Relaxed structures from a DFT study of the etch step (*Ge)2SiCl2 + Cl(g) → (*Ge)SiCl3 + *Ge• (Cl• breaking the Si-Ge back bond, from the Si side; once the site has reacted with 1 Cl2; Ge in place of two of the site's Si neighbours) on Si(100)-(2×1), with one Cl on each dimer atom

They can include metastable forms and reference structures, such as a clean host or a free molecule. Learned potentials proposed many of the starting structures, and made any amorphous part.

A slab (Cl11Ge2H16Si54, net moment 1 μB), relaxed in r2SCAN+rVV10 with the first 32 atoms held:
83
Lattice="10.8715 0 0 0 10.8715 0 0 0 27.5" pbc="T T F"
H 0.805 0.805 6.004
H 6.24 0.804 6
H 1.913 1.913 6.004
H 7.35 1.914 6
H 3.523 3.523 6.004
H 8.958 3.522 6
H 4.63 4.63 6.004
H 10.068 4.632 6
H 0.804 6.24 6
H 6.241 6.241 6.004
H 1.914 7.35 6
H 7.348 7.348 6.004
H 3.522 8.958 6
H 8.959 8.959 6.004
H 4.632 10.068 6
H 10.066 10.066 6.004
Si 0 0 6.927
Si 5.436 0 6.927
Si 2.718 2.718 6.927
Si 8.154 2.718 6.927
Si 0 5.436 6.927
Si 5.436 5.436 6.927
Si 2.718 8.154 6.927
Si 8.154 8.154 6.927
Si 4.077 1.359 8.286
Si 9.513 1.359 8.286
Si 1.359 4.077 8.286
Si 6.795 4.077 8.286
Si 4.077 6.795 8.286
Si 9.513 6.795 8.286
Si 1.359 9.513 8.286
Si 6.795 9.513 8.286
Si 2.726 0.006 9.625
Si 8.13 0.025 9.637
Si 5.463 2.705 9.646
Si 2.696 5.447 9.641
Si 0.018 8.131 9.637
Si 5.435 8.142 9.627
Si 10.845 2.745 9.661
Si 8.173 5.413 9.672
Si 1.366 1.379 10.95
Si 4.083 4.083 10.934
Si 9.506 9.514 10.91
Si 6.778 6.775 10.979
Si 4.088 9.512 10.971
Si 6.818 1.38 11.074
Si 9.511 4.073 11.127
Si 1.341 6.77 11.058
Si 10.817 0.043 12.231
Si 2.803 2.682 12.276
Si 5.352 5.461 12.324
Si 8.198 8.123 12.257
Si 2.667 8.24 12.333
Si 5.487 10.789 12.365
Si 8.102 2.755 12.549
Si 0.051 5.402 12.525
Si 4.037 1.209 13.635
Si 1.227 9.551 13.623
Ge 4.078 6.97 13.735
Si 6.948 9.495 13.691
Si 9.593 1.345 13.774
Ge 1.585 3.999 13.847
Si 6.583 4.152 13.824
Si 9.45 6.796 13.76
Si 2.223 0.351 14.889
Si 6.006 7.77 14.947
Si 10.372 8.628 14.911
Si 0.585 2.135 15.002
Si 7.608 5.948 14.983
Si 8.738 10.365 14.951
Si 5.212 2.608 15.07
Si 2.96 5.5 15.235
Cl 6.695 1.888 16.265
Cl 3.635 2.701 16.472
Cl 4.646 5.459 16.506
Cl 1.496 5.865 16.59
Cl 2.734 10.43 16.709
Cl 5.685 8.575 16.826
Cl 8.155 5.508 16.917
Cl 10.806 8.416 16.902
Cl 0.074 2.509 16.959
Cl 8.502 10.549 16.99
Cl 3.78 7.958 18.828

A slab (Cl11Ge2H16Si54, net moment 1 μB), relaxed in r2SCAN+rVV10 with the first 32 atoms held:
83
Lattice="10.8715 0 0 0 10.8715 0 0 0 27.5" pbc="T T F"
H 0.805 0.805 6.004
H 6.24 0.804 6
H 1.913 1.913 6.004
H 7.35 1.914 6
H 3.523 3.523 6.004
H 8.958 3.522 6
H 4.63 4.63 6.004
H 10.068 4.632 6
H 0.804 6.24 6
H 6.241 6.241 6.004
H 1.914 7.35 6
H 7.348 7.348 6.004
H 3.522 8.958 6
H 8.959 8.959 6.004
H 4.632 10.068 6
H 10.066 10.066 6.004
Si 0 0 6.927
Si 5.436 0 6.927
Si 2.718 2.718 6.927
Si 8.154 2.718 6.927
Si 0 5.436 6.927
Si 5.436 5.436 6.927
Si 2.718 8.154 6.927
Si 8.154 8.154 6.927
Si 4.077 1.359 8.286
Si 9.513 1.359 8.286
Si 1.359 4.077 8.286
Si 6.795 4.077 8.286
Si 4.077 6.795 8.286
Si 9.513 6.795 8.286
Si 1.359 9.513 8.286
Si 6.795 9.513 8.286
Si 2.722 0.007 9.626
Si 8.133 0.025 9.639
Si 5.463 2.704 9.643
Si 2.695 5.446 9.643
Si 0.021 8.131 9.635
Si 5.431 8.145 9.625
Si 10.846 2.745 9.666
Si 8.174 5.413 9.667
Si 4.082 4.076 10.934
Si 9.514 9.512 10.911
Si 1.369 1.379 10.962
Si 6.781 6.779 10.966
Si 4.076 9.51 10.971
Si 6.814 1.381 11.072
Si 9.507 4.076 11.126
Si 1.337 6.771 11.061
Si 10.818 0.045 12.246
Si 8.2 8.124 12.245
Si 2.812 2.677 12.292
Si 5.356 5.464 12.303
Si 2.663 8.235 12.343
Si 5.484 10.783 12.354
Si 8.094 2.761 12.547
Si 0.044 5.406 12.527
Si 1.215 9.536 13.647
Si 4.059 1.2 13.652
Ge 4.094 6.962 13.721
Si 6.936 9.48 13.669
Si 9.576 1.349 13.778
Ge 1.578 4.001 13.848
Si 6.573 4.163 13.813
Si 9.436 6.8 13.761
Si 2.209 0.374 14.886
Si 5.989 7.791 14.947
Si 10.329 8.641 14.927
Si 8.693 10.379 14.942
Si 0.564 2.149 15.002
Si 7.585 5.964 14.983
Si 5.214 2.628 15.087
Si 2.953 5.51 15.206
Cl 6.713 2.064 16.338
Cl 3.593 2.687 16.442
Cl 4.59 5.451 16.539
Cl 1.469 6.001 16.506
Cl 2.633 10.392 16.727
Cl 5.584 8.55 16.807
Cl 8.14 5.523 16.915
Cl 10.678 8.439 16.94
Cl 0.07 2.522 16.962
Cl 8.383 10.567 16.964
Cl 4.373 0.269 18.806

A slab (Cl11Ge2H16Si54, net moment 1 μB), relaxed in r2SCAN+rVV10 with the first 32 atoms held:
83
Lattice="10.8715 0 0 0 10.8715 0 0 0 27.5" pbc="T T F"
H 0.805 0.805 6.004
H 6.24 0.804 6
H 1.913 1.913 6.004
H 7.35 1.914 6
H 3.523 3.523 6.004
H 8.958 3.522 6
H 4.63 4.63 6.004
H 10.068 4.632 6
H 0.804 6.24 6
H 6.241 6.241 6.004
H 1.914 7.35 6
H 7.348 7.348 6.004
H 3.522 8.958 6
H 8.959 8.959 6.004
H 4.632 10.068 6
H 10.066 10.066 6.004
Si 0 0 6.927
Si 5.436 0 6.927
Si 2.718 2.718 6.927
Si 8.154 2.718 6.927
Si 0 5.436 6.927
Si 5.436 5.436 6.927
Si 2.718 8.154 6.927
Si 8.154 8.154 6.927
Si 4.077 1.359 8.286
Si 9.513 1.359 8.286
Si 1.359 4.077 8.286
Si 6.795 4.077 8.286
Si 4.077 6.795 8.286
Si 9.513 6.795 8.286
Si 1.359 9.513 8.286
Si 6.795 9.513 8.286
Si 8.145 0.018 9.641
Si 5.457 2.711 9.64
Si 10.856 2.734 9.641
Si 0.04 8.135 9.635
Si 5.417 8.147 9.643
Si 2.743 10.84 9.638
Si 8.13 5.435 9.653
Si 2.697 5.471 9.65
Si 1.373 1.35 10.924
Si 4.085 4.099 10.931
Si 9.542 9.511 10.915
Si 9.493 4.089 11.026
Si 6.74 6.782 11.008
Si 6.793 1.361 11.052
Si 1.385 6.831 11.091
Si 4.065 9.461 11.051
Si 2.761 2.711 12.22
Si 8.18 8.16 12.235
Si 0.028 10.862 12.263
Si 8.155 2.733 12.433
Si 5.355 5.417 12.389
Si 10.837 5.473 12.384
Si 5.454 10.8 12.384
Si 2.72 8.189 12.556
Si 4.022 1.3 13.608
Ge 1.376 4.035 13.616
Si 9.586 1.328 13.67
Si 6.761 4.135 13.74
Si 9.469 6.856 13.703
Si 6.941 9.513 13.688
Si 1.3 9.606 13.825
Ge 4.144 6.819 13.988
Si 0.464 2.265 14.888
Si 5.297 2.725 14.911
Si 10.327 8.659 14.942
Si 8.726 10.428 14.92
Si 2.195 0.614 14.95
Si 7.711 5.924 14.951
Si 6.153 7.761 14.981
Cl 3.682 3.64 15.82
Si 3.159 6.496 16.185
Cl 6.268 1.813 16.444
Cl 1.332 5.609 16.417
Cl 2.838 8.478 16.556
Cl 10.762 2.716 16.811
Cl 8.185 5.36 16.872
Cl 10.453 8.228 16.948
Cl 6.161 8.504 16.905
Cl 8.63 10.858 16.931
Cl 2.687 0.574 16.956
Cl 4.336 5.935 17.763

A slab (Cl11Ge2H16Si54, net moment 1 μB), relaxed in r2SCAN+rVV10 with the first 32 atoms held:
83
Lattice="10.8715 0 0 0 10.8715 0 0 0 27.5" pbc="T T F"
H 0.805 0.805 6.004
H 6.24 0.804 6
H 1.913 1.913 6.004
H 7.35 1.914 6
H 3.523 3.523 6.004
H 8.958 3.522 6
H 4.63 4.63 6.004
H 10.068 4.632 6
H 0.804 6.24 6
H 6.241 6.241 6.004
H 1.914 7.35 6
H 7.348 7.348 6.004
H 3.522 8.958 6
H 8.959 8.959 6.004
H 4.632 10.068 6
H 10.066 10.066 6.004
Si 0 0 6.927
Si 5.436 0 6.927
Si 2.718 2.718 6.927
Si 8.154 2.718 6.927
Si 0 5.436 6.927
Si 5.436 5.436 6.927
Si 2.718 8.154 6.927
Si 8.154 8.154 6.927
Si 4.077 1.359 8.286
Si 9.513 1.359 8.286
Si 1.359 4.077 8.286
Si 6.795 4.077 8.286
Si 4.077 6.795 8.286
Si 9.513 6.795 8.286
Si 1.359 9.513 8.286
Si 6.795 9.513 8.286
Si 8.136 0.009 9.641
Si 0.007 2.736 9.643
Si 5.443 2.696 9.64
Si 8.186 5.411 9.638
Si 2.683 5.457 9.65
Si 0.019 8.114 9.636
Si 5.42 8.169 9.64
Si 2.719 0.023 9.653
Si 4.054 4.068 10.93
Si 6.803 6.782 10.923
Si 9.513 9.483 10.916
Si 1.37 1.413 11.007
Si 4.065 9.529 11.027
Si 6.793 1.359 11.052
Si 9.564 4.087 11.052
Si 1.322 6.768 11.092
Si 5.441 5.395 12.216
Si 10.864 10.845 12.235
Si 8.162 8.125 12.264
Si 8.224 2.699 12.385
Si 2.735 2.798 12.388
Si 2.682 8.185 12.387
Si 5.421 10.869 12.433
Si 10.836 5.432 12.557
Si 6.85 4.134 13.603
Ge 4.117 6.772 13.621
Si 9.511 1.212 13.69
Si 4.018 1.393 13.738
Si 6.826 9.439 13.672
Si 1.299 9.555 13.702
Si 9.418 6.852 13.825
Ge 1.337 4.009 13.989
Si 5.431 2.855 14.904
Si 7.539 5.957 14.95
Si 5.889 7.688 14.889
Si 10.368 8.695 14.941
Si 8.599 10.297 14.923
Si 2.23 0.443 14.95
Si 0.392 2 14.981
Cl 4.516 4.452 15.842
Si 1.657 4.993 16.188
Cl 6.37 1.87 16.413
Cl 2.55 6.817 16.419
Cl 10.546 5.319 16.552
Cl 5.439 8.262 16.811
Cl 10.52 1.991 16.905
Cl 10.807 8.571 16.946
Cl 8.174 10.382 16.936
Cl 2.798 10.844 16.871
Cl 7.58 5.46 16.955
Cl 2.208 3.82 17.772

A slab (Cl11Ge2H16Si54, net moment 1 μB), relaxed in r2SCAN+rVV10 with the first 32 atoms held:
83
Lattice="10.8715 0 0 0 10.8715 0 0 0 27.5" pbc="T T F"
H 0.805 0.805 6.004
H 6.24 0.804 6
H 1.913 1.913 6.004
H 7.35 1.914 6
H 3.523 3.523 6.004
H 8.958 3.522 6
H 4.63 4.63 6.004
H 10.068 4.632 6
H 0.804 6.24 6
H 6.241 6.241 6.004
H 1.914 7.35 6
H 7.348 7.348 6.004
H 3.522 8.958 6
H 8.959 8.959 6.004
H 4.632 10.068 6
H 10.066 10.066 6.004
Si 0 0 6.927
Si 5.436 0 6.927
Si 2.718 2.718 6.927
Si 8.154 2.718 6.927
Si 0 5.436 6.927
Si 5.436 5.436 6.927
Si 2.718 8.154 6.927
Si 8.154 8.154 6.927
Si 4.077 1.359 8.286
Si 9.513 1.359 8.286
Si 1.359 4.077 8.286
Si 6.795 4.077 8.286
Si 4.077 6.795 8.286
Si 9.513 6.795 8.286
Si 1.359 9.513 8.286
Si 6.795 9.513 8.286
Si 8.145 0.017 9.641
Si 5.457 2.711 9.64
Si 10.856 2.733 9.64
Si 0.04 8.134 9.635
Si 5.417 8.147 9.643
Si 2.743 10.839 9.639
Si 8.131 5.435 9.653
Si 2.697 5.47 9.65
Si 1.372 1.35 10.924
Si 4.085 4.099 10.931
Si 9.542 9.511 10.916
Si 9.494 4.088 11.027
Si 6.739 6.783 11.007
Si 6.794 1.361 11.052
Si 1.385 6.831 11.091
Si 4.066 9.461 11.052
Si 2.759 2.712 12.218
Si 8.18 8.161 12.235
Si 0.029 10.862 12.263
Si 8.155 2.733 12.433
Si 5.355 5.418 12.388
Si 10.839 5.472 12.385
Si 5.454 10.8 12.385
Si 2.721 8.188 12.557
Si 4.02 1.302 13.605
Ge 1.382 4.039 13.62
Si 9.588 1.329 13.671
Si 6.761 4.136 13.739
Si 9.47 6.855 13.702
Si 6.942 9.514 13.69
Si 1.302 9.607 13.825
Ge 4.144 6.817 13.989
Si 2.196 0.614 14.949
Si 0.467 2.266 14.887
Si 5.298 2.723 14.906
Si 10.329 8.657 14.941
Si 8.729 10.427 14.922
Si 7.711 5.924 14.951
Si 6.153 7.762 14.981
Cl 3.693 3.636 15.834
Si 3.162 6.495 16.188
Cl 6.278 1.794 16.424
Cl 1.338 5.604 16.427
Cl 2.837 8.476 16.554
Cl 10.765 2.715 16.811
Cl 8.184 5.357 16.871
Cl 10.455 8.22 16.946
Cl 6.162 8.509 16.904
Cl 8.639 10.853 16.934
Cl 2.692 0.571 16.955
Cl 4.342 5.941 17.766
